Relaxed structures from a DFT study of the N vacancy at the threading mixed (a+c) dislocation in GaN (P63mc)

They can include metastable forms and reference structures, such as a clean host or a free molecule. Learned potentials proposed many of the starting structures, and made any amorphous part.

The defect in the dipole's cell (Ga336N335, charge +3), relaxed in r2SCAN:
671
Lattice="19.2073 -19.3712 2.4399 18.9034 19.3712 -3.2153 0 0 10.3674" pbc="T T T"
N 16.957 11.993 -1.868
N 21.719 9.212 -1.765
N 20.172 11.983 -1.757
N 23.341 11.992 -1.787
N 15.47 14.846 -1.816
N 18.724 14.768 -1.664
Ga 13.683 10.146 -1.551
N 21.919 14.761 -1.639
N 17.441 17.574 -1.454
Ga 28.019 7.519 -1.432
N 20.621 17.534 -1.441
Ga 16.898 10.11 -1.276
Ga 26.446 10.184 -1.346
Ga 15.343 12.935 -1.321
Ga 24.911 7.433 -1.164
Ga 23.301 10.161 -1.166
Ga 24.937 12.922 -1.179
Ga 26.58 4.721 -1.058
Ga 18.552 7.346 -1.137
Ga 21.76 7.389 -1.071
Ga 20.118 10.131 -1.144
Ga 18.577 12.894 -1.13
Ga 21.776 12.906 -1.088
Ga 17.157 15.694 -1.007
Ga 20.336 4.612 -0.904
Ga 23.505 4.65 -0.914
Ga 20.361 15.668 -0.943
Ga 35.328 0.964 -0.656
Ga 25.443 1.907 -0.663
Ga 28.589 2.079 -0.75
Ga 19.085 18.448 -0.724
Ga 32.186 1.256 -0.635
Ga 19.138 1.822 -0.621
Ga 22.293 1.864 -0.62
Ga 30.299 -0.518 -0.487
N 32.446 4.697 -0.478
Ga 21.055 -0.929 -0.293
Ga 24.209 -0.896 -0.316
Ga 27.341 -0.811 -0.33
N 7.072 4.638 -0.288
Ga 34.149 3.758 -0.154
Ga 12.848 0.54 -0.133
N 10.351 4.572 -0.117
N 8.861 7.392 -0.068
Ga 26.212 -3.642 0.022
Ga 9.877 0.843 0.025
Ga 3.56 0.917 0.039
Ga 6.726 0.912 0.031
N 31.334 -4.402 0.146
N 10.526 10.202 0.097
N 12.121 7.318 0.217
Ga 16.795 -3.792 0.313
Ga 29.498 -3.607 0.257
Ga 5.439 3.693 0.253
Ga 8.651 3.662 0.325
N 13.721 4.402 0.402
Ga 7.209 6.464 0.447
N 13.726 10.171 0.421
N 29.561 4.827 0.495
N 28.006 7.471 0.505
Ga 11.926 3.571 0.553
Ga 10.428 6.406 0.636
N 15.334 7.277 0.591
N 26.413 10.183 0.597
N 15.376 12.964 0.646
Ga 31.282 -6.324 0.738
N 12.207 -4.755 0.727
N 16.922 10.118 0.69
Ga 15.402 -6.566 0.833
Ga 31.183 3.978 0.797
N 18.573 7.327 0.826
N 24.908 7.416 0.78
N 20.121 10.133 0.813
N 23.286 10.164 0.784
N 18.574 12.916 0.83
N 24.896 12.946 0.769
N 10.647 -7.421 0.894
N 17.135 4.499 0.929
N 26.609 4.688 0.879
N 21.771 7.373 0.883
Ga 12.084 9.192 0.866
N 21.752 12.927 0.865
N 33.471 -1.655 1.006
N 23.533 4.622 1.037
Ga 13.676 6.28 1.016
Ga 29.628 6.666 1.04
N 17.131 15.728 0.953
N 20.32 15.703 1.013
Ga 13.852 -9.235 1.082
N 20.371 4.579 1.056
Ga 28.022 9.3 1.106
Ga 13.704 12.034 1.075
N 7.553 -7.383 1.245
Ga 13.849 -4.033 1.186
Ga 33.113 -3.559 1.244
N 28.629 2.028 1.192
Ga 15.283 9.162 1.189
N 19.03 18.49 1.23
Ga 12.28 -6.557 1.34
N 9.223 -4.659 1.267
N 35.322 1.037 1.305
N 32.187 1.379 1.295
N 16.013 1.631 1.348
N 19.172 1.778 1.338
N 22.335 1.834 1.336
N 25.49 1.879 1.291
Ga 16.941 11.97 1.348
N 30.293 -0.55 1.431
Ga 16.957 6.393 1.406
Ga 26.503 6.543 1.376
Ga 18.516 9.193 1.406
Ga 24.88 9.257 1.367
Ga 23.341 11.995 1.447
Ga 15.465 14.782 1.39
Ga 10.697 -9.203 1.528
N 6.157 -4.607 1.494
Ga 28.173 3.84 1.544
Ga 23.372 6.483 1.545
Ga 21.72 9.226 1.466
Ga 20.161 11.974 1.47
N 11.195 -1.978 1.559
N 24.247 -0.926 1.638
N 27.372 -0.855 1.619
Ga 15.607 3.504 1.585
Ga 20.193 6.449 1.557
Ga 18.708 14.739 1.558
Ga 21.904 14.745 1.59
N 8.051 -1.847 1.678
N 14.757 -1.376 1.696
N 17.905 -1.061 1.72
N 21.086 -0.967 1.663
Ga 35.147 -0.856 1.735
Ga 18.811 3.649 1.748
Ga 25.123 3.735 1.722
Ga 9.162 -6.488 1.789
Ga 10.828 -3.812 1.849
N 4.888 -1.833 1.752
N 12.832 0.571 1.797
Ga 21.993 3.697 1.783
N 34.129 3.89 1.761
Ga 17.429 17.526 1.771
Ga 20.6 17.508 1.786
N 23.038 -3.714 1.942
Ga 32.118 -0.579 1.87
N 19.878 -3.752 2.017
N 26.244 -3.677 1.982
N 3.58 0.941 1.994
N 6.749 0.94 1.985
N 9.893 0.884 1.976
Ga 27.116 1.016 2.005
Ga 30.286 1.385 2.009
N 23.057 -14.728 2.112
Ga 7.763 -3.702 2.132
Ga 17.669 0.827 2.102
Ga 20.799 0.907 2.082
Ga 23.951 0.943 2.059
Ga 33.835 2.03 2.099
N 19.879 -14.723 2.174
N 24.824 -11.972 2.243
N 21.627 -6.489 2.183
N 24.82 -6.463 2.166
Ga 4.628 -3.691 2.25
N 29.502 -3.566 2.188
Ga 14.653 0.575 2.243
N 5.463 3.718 2.21
N 21.624 -11.982 2.258
N 23.27 -9.228 2.252
N 26.488 -9.203 2.314
N 28.06 -6.407 2.32
N 16.774 -3.883 2.251
Ga 29.018 -1.698 2.349
N 8.682 3.698 2.287
N 16.745 -14.655 2.36
N 18.465 -11.968 2.417
N 20.093 -9.247 2.35
N 18.476 -6.54 2.368
Ga 19.553 -1.886 2.437
Ga 22.71 -1.846 2.384
Ga 25.866 -1.805 2.38
Ga 12.869 -1.387 2.4
Ga 9.699 -0.998 2.38
Ga 6.516 -0.929 2.444
N 7.232 6.486 2.406
Ga 19.599 -18.455 2.508
Ga 16.39 -2.035 2.528
Ga 3.345 -0.925 2.479
N 11.96 3.596 2.512
N 16.933 -9.26 2.614
N 31.136 3.764 2.634
N 10.465 6.428 2.602
Ga 21.47 -15.687 2.71
N 15.312 -11.951 2.741
N 31.346 -6.302 2.712
Ga 21.492 -4.625 2.685
Ga 24.665 -4.593 2.663
Ga 11.56 1.7 2.709
Ga 2.04 1.845 2.72
Ga 5.208 1.849 2.702
Ga 8.381 1.818 2.718
Ga 18.329 -15.68 2.82
Ga 23.222 -12.91 2.842
Ga 23.238 -7.375 2.837
N 15.343 -6.559 2.771
Ga 27.916 -4.516 2.792
N 12.12 9.192 2.838
Ga 20.063 -12.917 2.928
Ga 21.699 -10.153 2.928
Ga 24.875 -10.131 2.904
Ga 20.092 -7.407 2.945
Ga 26.44 -7.338 2.896
Ga 18.39 -4.681 2.854
Ga 7.099 4.612 2.934
Ga 32.726 4.742 2.861
Ga 28.084 -10.122 3.032
N 13.788 -9.234 3.02
N 13.73 -3.781 3.008
N 13.739 6.293 2.994
N 29.581 6.536 2.959
N 27.984 9.239 3.045
N 13.722 12.056 3.048
Ga 18.558 -10.155 3.11
Ga 29.676 -7.289 3.141
Ga 10.359 4.528 3.096
Ga 8.852 7.373 3.149
Ga 16.941 -12.874 3.167
N 12.191 -11.889 3.246
Ga 16.972 -7.433 3.232
N 33.115 -3.527 3.203
N 15.314 9.165 3.161
N 12.216 -6.522 3.279
Ga 15.321 -4.715 3.328
N 26.473 6.492 3.317
N 24.862 9.231 3.313
Ga 10.491 10.179 3.31
N 16.96 11.987 3.315
Ga 15.415 -10.131 3.449
Ga 31.381 -4.459 3.374
N 16.987 6.375 3.372
Ga 12.082 7.287 3.427
N 18.532 9.19 3.368
N 21.719 9.213 3.419
N 20.172 11.984 3.427
N 23.34 11.993 3.397
N 15.485 14.826 3.361
N 10.64 -9.202 3.467
N 15.545 3.516 3.523
N 28.17 3.792 3.482
N 20.192 6.425 3.515
N 23.355 6.449 3.495
N 18.722 14.771 3.52
N 21.919 14.762 3.545
Ga 13.809 -12.801 3.592
Ga 13.759 4.412 3.639
Ga 29.789 4.744 3.63
Ga 13.682 10.145 3.632
Ga 13.845 -7.426 3.675
N 9.105 -6.46 3.731
N 35.093 -0.819 3.686
N 18.778 3.62 3.707
N 21.963 3.657 3.738
N 25.102 3.691 3.67
N 20.614 17.537 3.743
N 17.424 17.581 3.732
N 10.734 -3.737 3.783
N 32.099 -0.528 3.82
Ga 15.3 7.279 3.801
Ga 28.054 7.463 3.751
Ga 26.454 10.171 3.838
Ga 12.275 -10.076 3.897
N 30.235 1.328 3.937
Ga 16.9 10.106 3.908
Ga 15.347 12.922 3.864
Ga 12.352 -4.714 3.974
N 20.755 0.86 4.035
N 23.904 0.897 4.013
N 27.072 0.979 3.959
Ga 18.553 7.345 4.047
Ga 24.918 7.432 4.018
Ga 20.119 10.131 4.04
Ga 23.302 10.161 4.018
Ga 24.939 12.919 4.005
Ga 10.712 -7.396 4.141
N 7.696 -3.658 4.078
N 17.624 0.787 4.051
N 33.824 2.107 4.055
Ga 17.087 4.55 4.142
Ga 26.628 4.734 4.13
Ga 21.762 7.389 4.113
Ga 18.577 12.894 4.053
Ga 21.777 12.906 4.096
N 4.575 -3.653 4.201
Ga 33.459 -1.747 4.188
N 14.617 0.546 4.176
Ga 17.155 15.693 4.177
Ga 20.361 15.669 4.241
N 22.668 -1.894 4.339
N 25.833 -1.851 4.336
N 28.971 -1.761 4.309
N 12.821 -1.325 4.335
N 9.64 -0.95 4.339
Ga 20.339 4.612 4.28
Ga 23.515 4.652 4.27
N 19.507 -1.939 4.392
N 3.286 -0.884 4.433
N 6.454 -0.884 4.4
Ga 28.558 2.079 4.422
N 19.609 -18.421 4.464
Ga 7.576 -7.375 4.49
Ga 9.252 -4.68 4.512
N 16.39 -2.113 4.479
Ga 35.316 0.963 4.524
Ga 32.138 1.332 4.47
Ga 25.439 1.912 4.512
Ga 19.076 18.447 4.461
N 21.446 -4.664 4.637
N 24.645 -4.623 4.623
Ga 30.321 -0.536 4.634
Ga 15.986 1.709 4.571
Ga 19.138 1.822 4.563
Ga 22.292 1.865 4.563
N 21.486 -15.664 4.662
Ga 6.151 -4.618 4.731
N 11.497 1.783 4.667
N 1.979 1.884 4.674
N 5.156 1.888 4.657
N 8.338 1.865 4.675
N 18.334 -15.645 4.764
N 23.23 -12.893 4.795
N 23.221 -7.389 4.792
N 18.316 -4.737 4.798
N 27.919 -4.558 4.759
Ga 11.144 -2.065 4.793
Ga 27.348 -0.815 4.844
N 32.666 4.836 4.784
N 20.054 -12.902 4.875
N 21.684 -10.151 4.879
N 24.881 -10.125 4.861
N 20.047 -7.427 4.891
N 26.449 -7.348 4.859
Ga 8.021 -1.879 4.905
Ga 14.732 -1.284 4.934
Ga 17.882 -0.996 4.941
Ga 21.055 -0.928 4.89
Ga 24.212 -0.894 4.867
N 7.076 4.639 4.896
N 28.111 -10.116 4.998
Ga 4.863 -1.854 4.98
Ga 34.242 3.807 5.007
N 16.914 -12.85 5.102
N 18.521 -10.155 5.053
N 29.719 -7.294 5.114
Ga 12.848 0.539 5.051
N 10.352 4.573 5.067
N 8.862 7.393 5.116
Ga 18.086 -17.508 5.225
N 16.903 -7.461 5.173
Ga 19.863 -3.709 5.249
Ga 23.009 -3.683 5.169
Ga 26.208 -3.645 5.205
Ga 9.878 0.843 5.209
Ga 3.561 0.915 5.223
Ga 6.726 0.912 5.215
Ga 23.107 -14.753 5.34
N 15.202 -4.805 5.266
N 31.327 -4.405 5.321
N 10.527 10.204 5.281
Ga 19.961 -14.753 5.407
N 15.364 -10.143 5.385
Ga 21.627 -6.461 5.415
Ga 24.801 -6.439 5.393
Ga 29.478 -3.585 5.418
Ga 5.445 3.692 5.437
N 12.122 7.319 5.401
N 13.778 -12.816 5.518
Ga 21.668 -11.989 5.491
Ga 24.841 -11.981 5.469
Ga 23.28 -9.217 5.483
Ga 26.475 -9.201 5.537
Ga 28.021 -6.397 5.54
Ga 16.795 -3.793 5.497
Ga 8.653 3.662 5.509
Ga 16.873 -14.692 5.585
Ga 20.129 -9.231 5.587
N 13.768 -7.468 5.614
Ga 18.502 -6.501 5.608
N 13.722 4.402 5.586
Ga 7.212 6.465 5.63
N 13.728 10.17 5.604
Ga 18.542 -11.974 5.657
Ga 11.927 3.571 5.737
Ga 31.438 3.76 5.722
N 29.819 4.658 5.71
N 28.054 7.419 5.689
N 12.211 -10.127 5.833
Ga 10.429 6.407 5.82
N 15.336 7.276 5.774
N 26.432 10.163 5.782
N 15.377 12.965 5.832
Ga 16.998 -9.247 5.854
Ga 31.277 -6.323 5.915
N 12.205 -4.761 5.911
N 16.923 10.118 5.874
Ga 15.426 -11.942 5.98
Ga 15.403 -6.57 6.017
N 18.577 7.326 6.011
N 24.929 7.405 5.966
Ga 12.085 9.193 6.049
N 20.125 10.131 5.997
N 23.294 10.159 5.969
N 18.576 12.915 6.013
N 21.755 12.925 6.049
N 24.902 12.938 5.953
N 10.646 -7.43 6.079
N 17.137 4.5 6.112
N 26.674 4.678 6.072
Ga 29.692 6.554 6.115
N 21.779 7.371 6.067
N 17.132 15.727 6.138
N 33.459 -1.691 6.162
N 20.378 4.579 6.24
N 23.553 4.621 6.222
Ga 13.677 6.28 6.2
N 20.322 15.703 6.197
Ga 13.856 -9.244 6.264
Ga 28.045 9.264 6.27
Ga 13.708 12.029 6.26
N 7.554 -7.389 6.432
Ga 13.848 -4.04 6.368
Ga 33.109 -3.625 6.384
N 28.61 1.979 6.375
N 31.934 2.032 6.383
Ga 15.285 9.161 6.373
N 19.032 18.492 6.413
Ga 12.306 -11.896 6.492
Ga 12.279 -6.564 6.524
N 9.223 -4.662 6.451
N 35.246 1.038 6.493
N 16.013 1.632 6.532
N 19.172 1.779 6.521
N 22.334 1.835 6.519
N 25.483 1.876 6.469
Ga 24.891 9.249 6.548
Ga 16.943 11.971 6.533
N 30.348 -0.546 6.581
Ga 16.959 6.393 6.589
Ga 26.532 6.531 6.553
Ga 18.518 9.193 6.591
Ga 21.724 9.224 6.649
Ga 23.345 11.992 6.63
Ga 15.465 14.785 6.579
Ga 10.699 -9.218 6.71
N 6.157 -4.608 6.679
N 11.195 -1.98 6.742
Ga 28.269 3.819 6.667
Ga 20.198 6.449 6.741
Ga 23.384 6.481 6.726
Ga 20.163 11.973 6.653
Ga 18.71 14.737 6.742
N 21.087 -0.964 6.847
N 24.248 -0.922 6.822
N 27.372 -0.845 6.796
Ga 15.609 3.505 6.769
Ga 21.905 14.744 6.774
N 4.886 -1.832 6.936
N 8.05 -1.848 6.862
N 14.758 -1.373 6.88
N 17.907 -1.059 6.903
Ga 35.12 -0.864 6.92
Ga 18.815 3.65 6.931
Ga 25.154 3.734 6.889
Ga 9.163 -6.493 6.972
Ga 10.828 -3.815 7.032
N 12.831 0.571 6.981
Ga 22.004 3.698 6.965
N 34.148 3.9 6.977
Ga 17.438 17.524 6.955
Ga 20.602 17.509 6.971
N 23.039 -3.712 7.126
N 18.02 -17.463 7.182
N 19.881 -3.748 7.2
N 26.244 -3.674 7.166
Ga 32.031 -0.986 7.158
N 3.573 0.941 7.178
N 6.746 0.939 7.169
N 9.892 0.884 7.16
Ga 23.948 0.947 7.242
Ga 27.097 1.023 7.194
Ga 30.247 1.306 7.157
N 23.067 -14.727 7.295
N 24.822 -6.461 7.35
Ga 7.763 -3.704 7.316
N 29.49 -3.532 7.347
Ga 17.668 0.828 7.286
Ga 20.799 0.909 7.266
Ga 33.782 2.055 7.273
N 19.907 -14.721 7.356
N 21.634 -11.979 7.441
N 24.829 -11.97 7.427
N 23.274 -9.226 7.436
N 21.63 -6.486 7.366
N 16.775 -3.881 7.434
Ga 4.629 -3.691 7.434
Ga 14.653 0.576 7.427
N 5.462 3.717 7.394
N 16.824 -14.639 7.531
N 20.101 -9.241 7.533
N 26.491 -9.199 7.498
N 28.064 -6.399 7.505
Ga 28.986 -1.686 7.534
N 8.681 3.698 7.471
N 18.488 -11.957 7.6
N 18.481 -6.532 7.55
Ga 19.554 -1.884 7.62
Ga 22.711 -1.845 7.567
Ga 25.864 -1.803 7.562
Ga 12.871 -1.39 7.584
Ga 9.699 -0.999 7.564
Ga 6.515 -0.93 7.628
N 7.231 6.486 7.59
Ga 19.598 -18.46 7.691
Ga 16.391 -2.033 7.711
Ga 3.342 -0.926 7.664
N 11.96 3.596 7.695
N 16.949 -9.242 7.796
Ga 24.666 -4.591 7.847
N 10.465 6.428 7.786
Ga 21.484 -15.688 7.892
N 15.357 -11.91 7.923
N 31.35 -6.303 7.894
Ga 21.494 -4.622 7.869
Ga 11.56 1.7 7.893
Ga 2.03 1.843 7.904
Ga 5.204 1.849 7.885
Ga 8.38 1.818 7.902
Ga 18.364 -15.68 7.991
Ga 23.228 -12.909 8.025
Ga 23.241 -7.373 8.021
N 15.345 -6.554 7.955
Ga 18.392 -4.676 8.037
Ga 27.924 -4.505 7.971
N 12.121 9.192 8.022
Ga 20.076 -12.915 8.109
Ga 21.704 -10.151 8.112
Ga 24.878 -10.129 8.088
Ga 20.095 -7.403 8.127
Ga 26.443 -7.333 8.079
Ga 7.098 4.611 8.118
Ga 32.899 4.853 8.052
N 29.579 6.558 8.066
Ga 28.086 -10.121 8.216
N 13.794 -9.23 8.203
N 13.729 -3.778 8.189
N 13.739 6.293 8.178
N 27.982 9.26 8.214
N 13.723 12.057 8.231
Ga 16.964 -12.859 8.337
Ga 18.566 -10.146 8.291
Ga 29.678 -7.287 8.325
Ga 10.359 4.528 8.28
Ga 8.852 7.373 8.332
N 15.314 9.165 8.344
N 12.235 -11.888 8.43
Ga 16.978 -7.421 8.414
N 33.116 -3.525 8.362
N 12.216 -6.522 8.463
Ga 15.321 -4.71 8.511
N 26.48 6.487 8.503
N 24.864 9.229 8.495
Ga 10.491 10.18 8.493
Ga 15.432 -10.111 8.622
N 10.649 -9.207 8.649
Ga 31.415 -4.478 8.582
N 28.165 3.752 8.606
N 16.986 6.375 8.555
Ga 12.082 7.288 8.611
N 18.531 9.192 8.552
N 15.545 3.517 8.706
N 20.192 6.425 8.698
N 23.355 6.446 8.677
Ga 13.868 -12.774 8.759
N 25.087 3.676 8.84
Ga 13.759 4.412 8.822
Ga 13.846 -7.423 8.857
N 9.107 -6.464 8.914
N 35.098 -0.82 8.867
N 18.777 3.62 8.89
N 21.96 3.655 8.919
N 10.733 -3.737 8.966
N 32.079 -0.596 8.996
Ga 29.416 5.01 9.036
Ga 15.3 7.28 8.985
Ga 12.282 -10.082 9.075
N 30.308 1.41 9.098
Ga 12.352 -4.714 9.157
N 17.624 0.787 9.235
N 20.756 0.859 9.219
N 23.909 0.896 9.198
N 27.09 0.991 9.151
N 33.806 2.075 9.209
Ga 10.713 -7.401 9.322
N 7.697 -3.659 9.261
Ga 17.086 4.55 9.325
N 4.577 -3.656 9.385
Ga 33.497 -1.748 9.431
N 14.617 0.547 9.36
N 22.666 -1.894 9.522
N 25.832 -1.847 9.517
N 28.963 -1.728 9.475
N 12.821 -1.325 9.519
N 9.639 -0.95 9.523
N 19.585 -18.421 9.649
N 19.506 -1.939 9.575
N 3.288 -0.884 9.617
N 6.455 -0.884 9.583
Ga 7.584 -7.388 9.669
Ga 9.253 -4.683 9.695
N 16.39 -2.112 9.662
N 21.483 -15.666 9.846
N 21.446 -4.664 9.821
N 24.648 -4.621 9.807
Ga 15.986 1.709 9.754
N 5.155 1.889 9.84
N 18.328 -15.65 9.946
Ga 6.153 -4.623 9.913
N 27.93 -4.548 9.943
N 11.497 1.783 9.851
N 1.977 1.885 9.856
N 8.337 1.865 9.858
N 23.229 -12.894 9.98
N 24.882 -10.125 10.045
N 23.221 -7.388 9.975
N 26.451 -7.345 10.042
N 18.315 -4.737 9.982
Ga 11.144 -2.065 9.976
N 20.051 -12.904 10.06
N 21.683 -10.152 10.063
N 20.047 -7.427 10.075
Ga 8.021 -1.88 10.088
Ga 14.732 -1.284 10.117
Ga 17.882 -0.996 10.125
N 18.518 -10.154 10.237
N 28.111 -10.115 10.182
Ga 4.864 -1.855 10.164
N 16.91 -12.847 10.285
N 29.721 -7.292 10.298
Ga 18.061 -17.509 10.409
N 16.902 -7.459 10.357
N 15.201 -4.801 10.45
Ga 19.864 -3.709 10.433
Ga 23.01 -3.683 10.353
Ga 23.106 -14.753 10.525
Ga 19.962 -14.755 10.594
N 15.358 -10.136 10.567
Ga 21.627 -6.461 10.599
Ga 24.802 -6.438 10.577
N 13.752 -12.79 10.713
Ga 21.667 -11.989 10.675
Ga 24.84 -11.981 10.653
Ga 23.279 -9.217 10.666
Ga 26.476 -9.2 10.72
Ga 28.022 -6.396 10.724
Ga 16.911 -14.678 10.793
Ga 18.545 -11.969 10.841
Ga 20.128 -9.231 10.771
N 13.767 -7.463 10.797
Ga 18.502 -6.5 10.792
N 12.207 -10.115 11.016
Ga 16.999 -9.243 11.04
Ga 15.444 -11.917 11.172
Ga 12.282 -11.869 11.684
N 18.017 -17.459 12.359
